Relaxed structures: Sc3Rh

In Sc3Rh, one Sc atom in 24 (12-fold site) was replaced by Ti or Lu. All runs used one cell of 32 atoms, in which the atoms and the lattice relaxed.

Sc3Rh (Pnma), relaxed in r2SCAN+rVV10:
{"group": "Pnma", "cell": {"a": 6.612, "b": 8.408, "c": 6.069}, "sites": [["Rh", "4c", 0.0948, 0.75, 0.476], ["Sc", "4c", 0.0326, 0.25, 0.1011], ["Sc", "8d", 0.1814, 0.0551, 0.6823]]}

Sc3Rh (Pnma), relaxed in HSE06:
{"group": "Pnma", "cell": {"a": 6.617, "b": 8.397, "c": 6.14}, "sites": [["Rh", "4c", 0.091, 0.75, 0.4803], ["Sc", "4c", 0.0346, 0.25, 0.097], ["Sc", "8d", 0.179, 0.0545, 0.6833]]}

Ti substituting for Sc (12-fold site) in Sc3Rh (Pnma), 1 in 24, relaxed in r2SCAN:
32
Lattice="-6.5892 0 -6.0934 6.5602 0 -6.0612 -0.0145 -8.4562 -6.0773" pbc="T T T"
Rh -0.515 -6.342 -15.257
Sc 1.155 -7.982 -14.05
Sc 1.155 -4.702 -14.05
Sc -2.13 -7.984 -13.286
Sc -2.13 -4.7 -13.286
Sc 4.477 -7.955 -13.222
Sc -0.264 -2.129 -12.774
Rh -3.994 -6.342 -12.317
Rh 2.608 -6.342 -12.279
Sc 0.175 -6.342 -11.477
Sc 2.075 -3.738 -11.031
Sc -1.241 -3.766 -10.222
Sc -1.169 -0.422 -10.239
Sc -3.151 -6.342 -9.741
Sc 3.509 -6.342 -9.739
Rh 0.594 -2.148 -9.248
Rh -0.673 -6.342 -8.934
Sc -3.515 -2.124 -8.5
Sc 3.06 -2.104 -8.484
Sc 1.172 -7.989 -8.008
Sc 1.172 -4.695 -8.008
Sc -2.083 -4.729 -7.161
Sc -0.249 -2.099 -6.697
Rh -2.684 -2.078 -5.919
Rh 3.891 -2.15 -5.903
Ti 0.25 -6.342 -5.541
Sc 2.089 -0.491 -4.953
Sc -4.541 -0.434 -4.962
Sc 2.034 -3.794 -4.946
Sc -1.155 -3.806 -4.161
Sc -1.227 -0.462 -4.145
Rh 0.608 -2.08 -3.17

Ti substituting for Sc (12-fold site) in Sc3Rh (Pnma), 1 in 24, relaxed in PBEsol:
32
Lattice="-6.4987 0 -6.0212 6.4748 0 -5.9944 -0.012 -8.3813 -6.0078" pbc="T T T"
Rh -0.512 -6.286 -15.063
Sc 1.159 -7.921 -13.891
Sc 1.159 -4.651 -13.891
Sc -2.075 -7.916 -13.132
Sc 4.441 -7.895 -13.068
Sc -2.075 -4.656 -13.132
Sc -0.23 -2.109 -12.625
Rh -3.933 -6.286 -12.189
Rh 2.574 -6.286 -12.161
Sc 0.158 -6.286 -11.346
Sc 2.033 -3.713 -10.907
Sc -1.236 -3.743 -10.102
Sc -1.172 -0.414 -10.122
Sc -3.128 -6.286 -9.622
Sc 3.444 -6.286 -9.633
Rh 0.593 -2.123 -9.157
Rh -0.664 -6.286 -8.819
Sc -3.44 -2.105 -8.401
Sc 3.046 -2.085 -8.388
Sc 1.179 -7.927 -7.92
Sc 1.179 -4.645 -7.92
Sc -2.034 -4.677 -7.074
Sc -0.218 -2.081 -6.617
Rh -2.643 -2.058 -5.836
Rh 3.843 -2.132 -5.822
Ti 0.218 -6.286 -5.481
Sc 1.991 -3.772 -4.892
Sc 2.045 -0.478 -4.899
Sc -4.496 -0.419 -4.905
Sc -1.16 -3.777 -4.115
Sc -1.225 -0.448 -4.094
Rh 0.605 -2.068 -3.149

Ti substituting for Sc (12-fold site) in Sc3Rh (Pnma), 1 in 24, relaxed in r2SCAN+rVV10:
32
Lattice="-6.5628 0 -6.0917 6.5382 0 -6.0641 -0.0123 -8.3925 -6.0779" pbc="T T T"
Rh -0.487 -6.294 -15.272
Sc 1.159 -7.931 -14.049
Sc 1.159 -4.658 -14.049
Sc -2.111 -7.932 -13.289
Sc -2.111 -4.657 -13.289
Sc 4.469 -7.902 -13.228
Sc -0.254 -2.112 -12.759
Rh -3.961 -6.294 -12.308
Rh 2.617 -6.294 -12.269
Sc 0.175 -6.294 -11.493
Sc 2.066 -3.717 -11.029
Sc -1.238 -3.747 -10.225
Sc -1.166 -0.412 -10.242
Sc -3.145 -6.294 -9.728
Sc 3.493 -6.294 -9.725
Rh 0.58 -2.133 -9.236
Rh -0.655 -6.294 -8.946
Sc -3.492 -2.108 -8.515
Sc 3.058 -2.088 -8.501
Sc 1.176 -7.937 -8.007
Sc 1.176 -4.651 -8.007
Sc -2.069 -4.686 -7.164
Sc -0.241 -2.084 -6.681
Rh -2.687 -2.063 -5.93
Rh 3.864 -2.133 -5.916
Ti 0.248 -6.294 -5.557
Sc 2.079 -0.479 -4.951
Sc -4.527 -0.424 -4.958
Sc 2.024 -3.773 -4.945
Sc -1.153 -3.784 -4.164
Sc -1.226 -0.449 -4.147
Rh 0.592 -2.064 -3.158

Ti substituting for Sc (12-fold site) in Sc3Rh (Pnma), 1 in 24, relaxed in HSE06:
32
Lattice="-6.5728 0 -6.1466 6.5539 0 -6.1248 -0.0095 -8.3826 -6.1357" pbc="T T T"
Rh -0.444 -6.287 -15.454
Sc 1.158 -7.922 -14.184
Sc 1.158 -4.652 -14.184
Sc -2.127 -7.939 -13.411
Sc 4.468 -7.894 -13.365
Sc -2.127 -4.635 -13.411
Sc -0.26 -2.108 -12.858
Rh -3.951 -6.287 -12.399
Rh 2.654 -6.287 -12.349
Sc 0.19 -6.287 -11.631
Sc 2.089 -3.721 -11.13
Sc -1.222 -3.748 -10.326
Sc -1.147 -0.4 -10.339
Sc -3.134 -6.287 -9.805
Sc 3.507 -6.287 -9.78
Rh 0.561 -2.128 -9.3
Rh -0.625 -6.287 -9.054
Sc -3.51 -2.107 -8.619
Sc 3.053 -2.084 -8.608
Sc 1.167 -7.934 -8.075
Sc 1.167 -4.64 -8.075
Sc -2.086 -4.68 -7.241
Sc -0.25 -2.083 -6.723
Rh -2.713 -2.061 -6.016
Rh 3.85 -2.131 -6.005
Ti 0.276 -6.287 -5.629
Sc 2.043 -3.773 -4.988
Sc 2.099 -0.471 -4.995
Sc -4.52 -0.418 -4.999
Sc -1.137 -3.792 -4.204
Sc -1.213 -0.444 -4.19
Rh 0.571 -2.064 -3.164

Lu substituting for Sc (12-fold site) in Sc3Rh (Pnma), 1 in 24, relaxed in r2SCAN:
32
Lattice="-6.6518 0 -6.0502 6.6735 0 -6.0744 0.0108 -8.5049 -6.0623" pbc="T T T"
Rh -0.661 -6.379 -14.899
Sc 1.227 -8.027 -14.063
Sc 1.227 -4.73 -14.063
Sc 4.542 -8.033 -13.251
Sc -2.101 -8.034 -13.209
Sc -2.101 -4.723 -13.209
Sc -0.193 -2.117 -12.761
Rh -3.934 -6.379 -12.305
Rh 2.716 -6.379 -12.287
Sc 0.253 -6.379 -11.498
Sc 2.153 -3.782 -11.035
Sc -1.175 -3.773 -10.194
Sc -1.21 -0.51 -10.182
Sc -3.087 -6.379 -9.738
Sc 3.567 -6.379 -9.718
Rh 0.675 -2.119 -9.268
Rh -0.639 -6.379 -8.934
Sc 3.116 -2.126 -8.462
Sc -3.546 -2.127 -8.449
Sc 1.22 -8.028 -8.01
Sc 1.22 -4.729 -8.01
Sc -2.131 -4.724 -7.177
Sc -0.204 -2.136 -6.699
Rh -2.662 -2.134 -5.898
Rh 4 -2.119 -5.91
Lu 0.199 -6.379 -5.401
Sc 2.156 -3.751 -4.971
Sc -4.507 -0.501 -4.959
Sc 2.142 -0.47 -4.972
Sc -1.221 -3.742 -4.12
Sc -1.186 -0.479 -4.132
Rh 0.664 -2.133 -3.206

Lu substituting for Sc (12-fold site) in Sc3Rh (Pnma), 1 in 24, relaxed in PBEsol:
32
Lattice="-6.5795 0 -5.9616 6.6026 0 -5.9873 0.0116 -8.4391 -5.9744" pbc="T T T"
Rh -0.662 -6.329 -14.655
Sc 1.234 -7.97 -13.866
Sc 1.234 -4.689 -13.866
Sc 4.51 -7.976 -13.054
Sc -2.06 -7.98 -13.008
Sc -2.06 -4.678 -13.008
Sc -0.168 -2.101 -12.584
Rh -3.903 -6.329 -12.153
Rh 2.673 -6.329 -12.13
Sc 0.23 -6.329 -11.324
Sc 2.115 -3.757 -10.882
Sc -1.179 -3.747 -10.039
Sc -1.21 -0.497 -10.027
Sc -3.074 -6.329 -9.606
Sc 3.507 -6.329 -9.582
Rh 0.683 -2.103 -9.159
Rh -0.645 -6.329 -8.778
Sc -3.484 -2.11 -8.322
Sc 3.107 -2.109 -8.335
Sc 1.225 -7.971 -7.901
Sc 1.225 -4.687 -7.901
Sc -2.092 -4.683 -7.067
Sc -0.18 -2.119 -6.61
Rh -2.62 -2.117 -5.789
Rh 3.971 -2.103 -5.802
Lu 0.175 -6.329 -5.316
Sc 2.115 -3.729 -4.906
Sc -4.476 -0.49 -4.893
Sc 2.103 -0.463 -4.907
Sc -1.222 -3.722 -4.053
Sc -1.19 -0.472 -4.064
Rh 0.671 -2.116 -3.185

Lu substituting for Sc (12-fold site) in Sc3Rh (Pnma), 1 in 24, relaxed in r2SCAN+rVV10:
32
Lattice="-6.6308 0 -6.0497 6.6508 0 -6.0721 0.01 -8.437 -6.0609" pbc="T T T"
Rh -0.65 -6.328 -14.909
Sc 1.227 -7.97 -14.058
Sc 1.227 -4.685 -14.058
Sc 4.531 -7.977 -13.25
Sc -2.09 -7.978 -13.21
Sc -2.09 -4.677 -13.21
Sc -0.189 -2.099 -12.743
Rh -3.91 -6.328 -12.287
Rh 2.719 -6.328 -12.271
Sc 0.245 -6.328 -11.51
Sc 2.137 -3.761 -11.029
Sc -1.178 -3.75 -10.195
Sc -1.213 -0.497 -10.184
Sc -3.079 -6.328 -9.72
Sc 3.548 -6.328 -9.7
Rh 0.657 -2.099 -9.254
Rh -0.623 -6.328 -8.943
Sc -3.532 -2.109 -8.464
Sc 3.109 -2.109 -8.475
Sc 1.221 -7.972 -8.004
Sc 1.221 -4.684 -8.004
Sc -2.12 -4.678 -7.178
Sc -0.199 -2.119 -6.682
Rh -2.668 -2.119 -5.909
Rh 3.973 -2.1 -5.92
Lu 0.195 -6.328 -5.414
Sc 2.144 -3.729 -4.967
Sc -4.497 -0.489 -4.956
Sc 2.127 -0.458 -4.968
Sc -1.223 -3.722 -4.123
Sc -1.188 -0.469 -4.134
Rh 0.647 -2.119 -3.193

Lu substituting for Sc (12-fold site) in Sc3Rh (Pnma), 1 in 24, relaxed in HSE06:
32
Lattice="-6.6327 0 -6.1315 6.6524 0 -6.1538 0.0098 -8.4242 -6.1427" pbc="T T T"
Rh -0.631 -6.318 -15.13
Sc 1.208 -7.967 -14.24
Sc 1.208 -4.669 -14.24
Sc -2.108 -7.97 -13.397
Sc 4.516 -7.974 -13.436
Sc -2.108 -4.667 -13.397
Sc -0.203 -2.099 -12.886
Rh -3.881 -6.318 -12.417
Rh 2.752 -6.318 -12.409
Sc 0.255 -6.318 -11.702
Sc 2.154 -3.769 -11.172
Sc -1.161 -3.756 -10.34
Sc -1.199 -0.498 -10.324
Sc -3.068 -6.318 -9.82
Sc 3.564 -6.318 -9.803
Rh 0.629 -2.1 -9.348
Rh -0.592 -6.318 -9.106
Sc -3.546 -2.106 -8.605
Sc 3.097 -2.106 -8.616
Sc 1.202 -7.967 -8.109
Sc 1.202 -4.669 -8.109
Sc -2.136 -4.662 -7.282
Sc -0.212 -2.113 -6.743
Rh -2.696 -2.125 -6.017
Rh 3.946 -2.087 -6.028
Lu 0.205 -6.318 -5.511
Sc 2.167 -3.723 -5.03
Sc -4.475 -0.489 -5.019
Sc 2.144 -0.443 -5.029
Sc -1.209 -3.714 -4.182
Sc -1.171 -0.456 -4.197
Rh 0.619 -2.113 -3.205
